Relaxed structures from a DFT study of an ordered monolayer of the phosphonic acid C6H7O3P (R-PO(OH)2 → RPO3H* + H*, R = phenyl, H* on a surface anion) on bare Cu2O(111)

They can include metastable forms, forms that only their symmetry keeps from distorting, and reference structures, such as a clean host or a free molecule. Many lattices were held, and may come from another functional. Learned potentials proposed many of the starting structures, and made any amorphous part.

A slab (18 C, 32 Cu, 21 H, 25 O and 3 P atoms), relaxed in rev-vdW-DF2 with the first 24 atoms held:
99
Lattice="0 10.3618 0 -5.9824 0 0 0 0 36" pbc="T T F"
O -2.482 1.739 1
O -5.474 6.92 1
Cu -1.04 2.603 1.627
Cu -4.031 7.784 1.627
Cu -2.604 0.077 1.687
Cu -3.858 2.662 1.716
Cu -5.595 5.258 1.687
Cu -0.867 7.843 1.716
O -5.477 3.472 2.111
O -2.486 8.653 2.111
Cu -2.011 4.684 2.224
Cu -5.002 9.865 2.224
O -0.15 0.395 3.472
O -3.141 5.576 3.472
Cu -5.933 3.676 3.914
Cu -2.941 8.857 3.914
Cu -4.649 1.229 4.211
Cu -1.657 1.218 4.158
Cu -4.649 6.399 4.158
Cu -1.658 6.41 4.211
Cu -3.211 3.872 4.253
Cu -0.219 9.053 4.253
O -3.14 2.11 4.836
O -0.149 7.291 4.836
O -0.221 3.865 5.786
O -3.234 8.983 5.781
Cu -0.233 2.143 6.514
Cu -4.708 9.89 6.521
Cu -1.74 9.877 6.492
Cu -4.704 4.686 6.576
Cu -1.713 4.684 6.575
Cu -3.209 7.258 6.558
Cu -3.235 2.212 6.665
Cu -0.126 7.133 6.667
O -0.244 0.405 7.204
O -3.204 5.53 7.339
O -3.318 2.318 8.501
O -0.123 7.07 8.513
Cu -1.659 8.093 8.657
Cu -3.24 0.51 8.854
Cu -4.612 8.102 8.851
Cu -0.304 0.566 9.061
Cu -1.778 3.058 9.168
Cu -3.142 5.731 9.207
Cu -4.834 3.009 9.259
Cu -0.233 5.404 9.285
O -3.099 9.086 9.352
O -0.326 3.729 10.136
H -2.917 8.986 10.345
O -0.373 0.676 10.927
H -0.46 3.617 11.136
O -3.178 5.954 11.099
H -0.414 8.437 11.346
O -5.417 8.718 11.35
O -3.876 0.287 11.503
O -1.992 8.209 11.473
H -3.495 4.58 11.75
P -5.325 10.263 11.761
O -0.76 6.134 12.008
P -2.197 6.794 11.973
O -3.603 3.64 12.134
H -3.071 1.018 12.163
H -0.814 5.16 12.362
O -1.053 3.747 12.692
O -2.332 1.586 12.778
P -2.399 3.092 13.002
H -4.789 7.43 13.169
H -1.737 9.537 13.29
C -5.717 10.325 13.53
C -2.789 6.771 13.671
C -4.091 7.196 13.976
C -0.981 9.874 13.998
H -3.766 0.695 14.126
H -4.854 4.02 14.33
C -4.751 0.375 14.459
H -0.886 6.12 14.477
C -2.84 3.336 14.729
C -1.897 6.458 14.71
C -4.12 3.768 15.101
C -4.476 7.34 15.309
H -0.918 2.614 15.42
C -1.257 9.86 15.364
H -5.477 7.707 15.543
C -1.908 2.975 15.713
H -2.233 9.51 15.708
C -5.034 0.365 15.828
C -2.296 6.588 16.039
C -3.581 7.04 16.339
C -0.297 10.293 16.283
H -4.27 0.703 16.534
C -4.451 3.864 16.454
H -5.444 4.217 16.742
H -1.597 6.336 16.841
C -2.251 3.059 17.062
C -3.522 3.51 17.433
H -3.891 7.157 17.381
H -0.521 10.286 17.353
H -1.525 2.768 17.826
H -3.787 3.584 18.491

A slab (18 C, 32 Cu, 21 H, 25 O and 3 P atoms), relaxed in rev-vdW-DF2 with the first 24 atoms held:
99
Lattice="0 10.3618 0 -5.9824 0 0 0 0 36" pbc="T T F"
O -2.482 1.739 1
O -5.474 6.92 1
Cu -1.04 2.603 1.627
Cu -4.031 7.784 1.627
Cu -2.604 0.077 1.687
Cu -3.858 2.662 1.716
Cu -5.595 5.258 1.687
Cu -0.867 7.843 1.716
O -5.477 3.472 2.111
O -2.486 8.653 2.111
Cu -2.011 4.684 2.224
Cu -5.002 9.865 2.224
O -0.15 0.395 3.472
O -3.141 5.576 3.472
Cu -5.933 3.676 3.914
Cu -2.941 8.857 3.914
Cu -4.649 1.229 4.211
Cu -1.657 1.218 4.158
Cu -4.649 6.399 4.158
Cu -1.658 6.41 4.211
Cu -3.211 3.872 4.253
Cu -0.219 9.053 4.253
O -3.14 2.11 4.836
O -0.149 7.291 4.836
O -0.219 3.882 5.789
O -3.214 8.948 5.797
Cu -0.224 2.15 6.539
Cu -1.726 9.83 6.545
Cu -4.683 9.863 6.536
Cu -4.708 4.702 6.62
Cu -1.716 4.702 6.607
Cu -3.238 2.034 6.663
Cu -3.196 7.256 6.651
Cu -0.12 7.261 6.654
O -0.22 0.384 7.217
O -3.207 5.528 7.428
O -3.304 2.015 8.498
O -0.111 7.312 8.473
Cu -1.736 2.977 8.737
Cu -1.681 8.209 8.796
Cu -4.81 2.968 8.981
Cu -3.159 0.284 9.084
Cu -0.23 0.592 9.076
Cu -0.241 5.584 9.07
Cu -4.553 8.09 9.074
Cu -3.324 5.447 9.325
O -0.336 3.837 9.664
O -3.076 8.936 9.808
H -0.597 3.591 10.626
H -2.818 8.724 10.775
O -0.048 0.71 10.964
O -3.363 5.389 11.224
H -5.66 9.658 11.328
O -5.5 8.654 11.446
H -2.982 2.676 11.508
O -0.649 6.469 11.462
O -3.968 2.915 11.59
O -1.417 2.777 11.665
P -0.998 1.364 12.008
H -0.028 5.477 11.97
O -2.354 0.565 12.101
O -2.041 8.481 12.117
P -4.025 4.39 12.171
P -0.661 7.817 12.163
H -2.219 9.899 12.222
O -5.52 4.603 12.435
H -4.343 0.396 12.953
H -1.458 5.316 13.304
H -4.126 7.094 13.459
C -0.252 1.189 13.629
C -4.962 0.64 13.815
C -3.31 4.381 13.826
C -0.164 7.752 13.892
C -2.048 4.901 14.111
C -4.852 7.34 14.24
H -2.025 1.983 14.601
H -2.063 8.48 14.613
C -1.032 1.548 14.742
H -5.087 3.457 14.659
C -4.09 3.849 14.868
C -1.062 8.144 14.894
C -4.477 0.433 15.106
H -3.483 -0.001 15.247
C -1.553 4.886 15.416
H -0.559 5.29 15.619
C -4.484 7.266 15.584
H -3.487 6.908 15.852
C -0.537 1.344 16.028
C -5.256 0.776 16.211
C -3.6 3.847 16.173
C -0.68 8.098 16.235
C -2.331 4.365 16.45
C -5.389 7.642 16.581
H -1.147 1.626 16.89
H -4.218 3.44 16.977
H -1.383 8.412 17.011
H -4.876 0.601 17.222
H -1.948 4.364 17.475
H -5.094 7.586 17.633

A slab (18 C, 32 Cu, 21 H, 25 O and 3 P atoms), relaxed in rev-vdW-DF2 with the first 24 atoms held:
99
Lattice="0 10.3618 0 -5.9824 0 0 0 0 36" pbc="T T F"
O -2.482 1.739 1
O -5.474 6.92 1
Cu -1.04 2.603 1.627
Cu -4.031 7.784 1.627
Cu -2.604 0.077 1.687
Cu -3.858 2.662 1.716
Cu -5.595 5.258 1.687
Cu -0.867 7.843 1.716
O -5.477 3.472 2.111
O -2.486 8.653 2.111
Cu -2.011 4.684 2.224
Cu -5.002 9.865 2.224
O -0.15 0.395 3.472
O -3.141 5.576 3.472
Cu -5.933 3.676 3.914
Cu -2.941 8.857 3.914
Cu -4.649 1.229 4.211
Cu -1.657 1.218 4.158
Cu -4.649 6.399 4.158
Cu -1.658 6.41 4.211
Cu -3.211 3.872 4.253
Cu -0.219 9.053 4.253
O -3.14 2.11 4.836
O -0.149 7.291 4.836
O -0.229 3.713 5.798
O -3.215 9.101 5.79
Cu -4.737 4.637 6.508
Cu -1.69 4.667 6.49
Cu -3.224 7.363 6.51
Cu -0.236 7.316 6.649
Cu -4.718 9.875 6.649
Cu -3.164 2.037 6.668
Cu -0.219 2.034 6.664
Cu -1.719 9.884 6.652
O -3.22 5.576 7.095
O -0.227 0.336 7.491
O -3.204 2.037 8.507
O -0.276 7.297 8.463
Cu -3.062 5.431 8.937
Cu -0.256 5.49 8.86
Cu -4.678 8.15 8.916
Cu -4.745 2.935 8.96
Cu -3.226 0.298 9.076
Cu -1.704 2.921 9.08
Cu -1.766 8.146 9.099
Cu -0.139 0.334 9.397
O -0.218 3.819 9.734
O -3.253 8.967 9.831
H -0.048 3.988 10.716
O -2.899 5.339 10.791
H -3.529 8.969 10.827
O -5.051 6.704 11.023
O -0.046 0.41 11.331
H -0.027 7.54 11.544
P -4.11 5.701 11.665
O -3.665 2.419 11.873
O -0.633 8.362 11.867
H -0.589 1.705 11.96
H -4.433 3.53 11.998
O -5.023 4.429 11.967
O -4.2 9.208 12.161
P -5.696 9.566 12.262
O -1.108 2.469 12.42
H -3.242 10.178 12.533
O -2.438 0.436 12.824
P -2.558 1.989 12.8
H -1.501 5.322 12.924
C -3.474 6.144 13.284
C -2.182 5.755 13.664
H -5.353 7.004 13.937
C -5.972 9.8 14.048
H -1.916 8.803 14.098
H -4.846 3.281 14.154
C -4.346 6.699 14.231
H -4.007 0.281 14.395
C -2.82 2.574 14.484
C -1.131 9.282 14.684
C -4.94 10.317 14.843
C -4.046 3.128 14.882
C -1.787 5.886 14.997
H -0.852 1.937 15.129
H -0.789 5.558 15.299
C -1.807 2.371 15.433
C -3.94 6.844 15.556
C -2.667 6.415 15.942
C -1.258 9.364 16.07
C -5.062 0.021 16.233
C -4.248 3.481 16.216
H -4.626 7.283 16.287
H -5.201 3.922 16.518
H -2.165 8.982 16.543
H -4.241 0.438 16.822
C -2.022 2.713 16.768
C -0.24 9.919 16.85
H -2.356 6.494 16.987
C -3.241 3.272 17.16
H -1.232 2.54 17.503
H -0.352 9.975 17.936
H -3.405 3.547 18.205

A slab (32 Cu and 16 O atoms), relaxed in rev-vdW-DF2 with the first 24 atoms held:
48
Lattice="0 10.3618 0 -5.9824 0 0 0 0 36" pbc="T T F"
O -2.482 1.739 1
O -5.474 6.92 1
Cu -1.04 2.603 1.627
Cu -4.031 7.784 1.627
Cu -2.604 0.077 1.687
Cu -3.858 2.662 1.716
Cu -5.595 5.258 1.687
Cu -0.867 7.843 1.716
O -5.477 3.472 2.111
O -2.486 8.653 2.111
Cu -2.011 4.684 2.224
Cu -5.002 9.865 2.224
O -0.15 0.395 3.472
O -3.141 5.576 3.472
Cu -5.933 3.676 3.914
Cu -2.941 8.857 3.914
Cu -4.649 1.229 4.211
Cu -1.657 1.218 4.158
Cu -4.649 6.399 4.158
Cu -1.658 6.41 4.211
Cu -3.211 3.872 4.253
Cu -0.219 9.053 4.253
O -3.14 2.11 4.836
O -0.149 7.291 4.836
O -0.328 3.849 5.751
O -3.132 9.031 5.774
Cu -0.196 2.094 6.386
Cu -3.235 7.269 6.395
Cu -4.843 4.726 6.501
Cu -1.827 4.705 6.461
Cu -4.587 9.925 6.511
Cu -1.617 9.879 6.464
Cu -3.322 2.231 6.692
Cu -0.062 7.41 6.696
O -0.125 0.382 7.179
O -3.327 5.555 7.175
O -3.556 2.411 8.55
O -5.889 7.58 8.558
Cu -0.784 1.262 8.738
Cu -2.688 6.413 8.755
Cu -3.184 0.65 9.037
Cu -5.16 3.231 9.034
Cu -4.284 8.4 9.037
Cu -2.022 3.33 9.092
Cu -0.279 5.824 9.051
Cu -1.447 8.494 9.086
O -2.903 9.361 9.746
O -0.56 4.176 9.764

A slab (6 C, 16 Cu, 7 H, 11 O and 1 P atoms), relaxed in rev-vdW-DF2 with the first 12 atoms held:
41
Lattice="2.9912 -5.1809 0 2.9912 5.1809 0 0 0 36" pbc="T T F"
O 3.5 1.739 1
Cu 1.951 -2.578 1.627
Cu 3.378 0.077 1.687
Cu 2.124 2.662 1.716
O 3.496 -1.709 2.111
Cu 0.98 -0.497 2.224
O 2.842 -4.786 3.472
Cu 3.041 -1.505 3.914
Cu 1.334 1.229 4.211
Cu 4.325 1.218 4.158
Cu 2.772 3.872 4.253
O 2.842 2.11 4.836
O 2.77 -1.347 5.785
Cu 1.288 -0.488 6.544
Cu 4.26 -0.499 6.549
Cu 2.781 -3.056 6.561
Cu 2.813 2.082 6.671
O 5.764 0.377 7.249
O 2.796 2.104 8.511
Cu 4.247 -2.163 8.947
Cu 1.345 -2.168 8.955
Cu 2.808 -4.721 9.11
Cu 2.802 0.363 9.11
O 2.797 -1.354 9.804
H 2.807 -1.698 10.832
O 2.978 -4.732 10.95
O 2.878 -2.35 12.05
P 2.601 -3.839 12.136
H 3.671 0.282 12.424
O 3.998 1.207 12.401
H 3.073 3.769 12.944
C 0.444 0.64 13.563
C 0.508 -0.755 13.708
H 3.991 -2.624 14.394
C 1.037 1.473 14.523
C 1.153 -1.309 14.813
H 4.202 2.785 14.911
C 1.687 0.911 15.623
C 1.743 -0.478 15.769
H 2.158 1.561 16.364
H 2.26 -0.917 16.627

A slab (6 C, 16 Cu, 7 H, 11 O and 1 P atoms), relaxed in rev-vdW-DF2 with the first 12 atoms held:
41
Lattice="2.9912 -5.1809 0 2.9912 5.1809 0 0 0 36" pbc="T T F"
O 3.5 1.739 1
Cu 1.951 -2.578 1.627
Cu 3.378 0.077 1.687
Cu 2.124 2.662 1.716
O 3.496 -1.709 2.111
Cu 0.98 -0.497 2.224
O 2.842 -4.786 3.472
Cu 3.041 -1.505 3.914
Cu 1.334 1.229 4.211
Cu 4.325 1.218 4.158
Cu 2.772 3.872 4.253
O 2.842 2.11 4.836
O 2.762 -1.362 5.786
Cu 1.286 -0.496 6.546
Cu 2.77 -3.068 6.56
Cu 4.247 -0.506 6.553
Cu 2.808 2.101 6.67
O 5.76 0.369 7.243
O 2.746 2.078 8.505
Cu 2.728 0.29 8.94
Cu 4.209 -2.23 9.019
Cu 5.683 0.312 9.098
Cu 4.224 2.898 9.256
O 2.768 -1.362 9.829
H 2.894 -1.209 10.805
O 5.655 0.205 10.947
O 4.143 2.238 11.664
P 4.723 0.885 11.954
O 3.504 -0.202 12.176
H 2.718 0.231 12.579
H 0.93 -0.773 12.951
C 2.645 -4.302 13.512
C 0.726 -0.006 13.708
H 4.468 2.483 14.355
C 2.321 -3.374 14.509
C 1.505 0.092 14.865
H 2.366 -0.567 14.998
C 3.083 -3.302 15.677
C 1.193 1.039 15.846
H 2.825 -2.575 16.451
H 1.811 1.117 16.743

A slab (6 C, 16 Cu, 7 H, 11 O and 1 P atoms), relaxed in rev-vdW-DF2 with the first 12 atoms held:
41
Lattice="2.9912 -5.1809 0 2.9912 5.1809 0 0 0 36" pbc="T T F"
O 3.5 1.739 1
Cu 1.951 -2.578 1.627
Cu 3.378 0.077 1.687
Cu 2.124 2.662 1.716
O 3.496 -1.709 2.111
Cu 0.98 -0.497 2.224
O 2.842 -4.786 3.472
Cu 3.041 -1.505 3.914
Cu 1.334 1.229 4.211
Cu 4.325 1.218 4.158
Cu 2.772 3.872 4.253
O 2.842 2.11 4.836
O 2.765 -1.368 5.783
Cu 1.286 -0.5 6.535
Cu 4.254 -0.513 6.544
Cu 2.776 -3.07 6.561
Cu 2.812 2.058 6.673
O 5.762 0.367 7.236
O 2.772 1.986 8.512
Cu 2.754 0.183 8.908
Cu 4.217 -2.332 9.024
Cu 5.75 0.126 9.08
Cu 4.287 2.829 9.132
O 2.773 -1.465 9.821
H 2.943 -1.133 10.799
O 2.833 4.829 10.87
O 3.439 -0.283 11.94
P 4.92 0.006 12.056
O 2.21 -3.618 12.342
H 1.897 2.367 12.699
H 4.459 2.028 12.791
C 2.451 2.88 13.492
C 2.609 4.278 13.46
H 3.413 -4.358 14.474
C 0.304 -0.262 14.498
H 2.893 1.051 14.546
C 3.001 2.139 14.543
C 0.844 -1.007 15.551
C 3.698 2.786 15.571
H 1.384 -0.498 16.354
H 4.133 2.202 16.385

A slab (16 Cu and 8 O atoms), relaxed in rev-vdW-DF2 with the first 12 atoms held:
24
Lattice="2.9912 -5.1809 0 2.9912 5.1809 0 0 0 36" pbc="T T F"
O 3.5 1.739 1
Cu 1.951 -2.578 1.627
Cu 3.378 0.077 1.687
Cu 2.124 2.662 1.716
O 3.496 -1.709 2.111
Cu 0.98 -0.497 2.224
O 2.842 -4.786 3.472
Cu 3.041 -1.505 3.914
Cu 1.334 1.229 4.211
Cu 4.325 1.218 4.158
Cu 2.772 3.872 4.253
O 2.842 2.11 4.836
O 2.807 -1.327 5.766
Cu 2.796 -3.085 6.406
Cu 4.295 -0.46 6.494
Cu 1.322 -0.44 6.459
Cu 2.997 2.219 6.697
O 2.809 -4.799 7.189
O 3.29 2.448 8.541
Cu 3.674 -3.962 8.669
Cu 1.905 -1.919 9.039
Cu 3.17 0.663 9.048
Cu 4.744 -1.86 9.11
O 3.294 -1 9.778
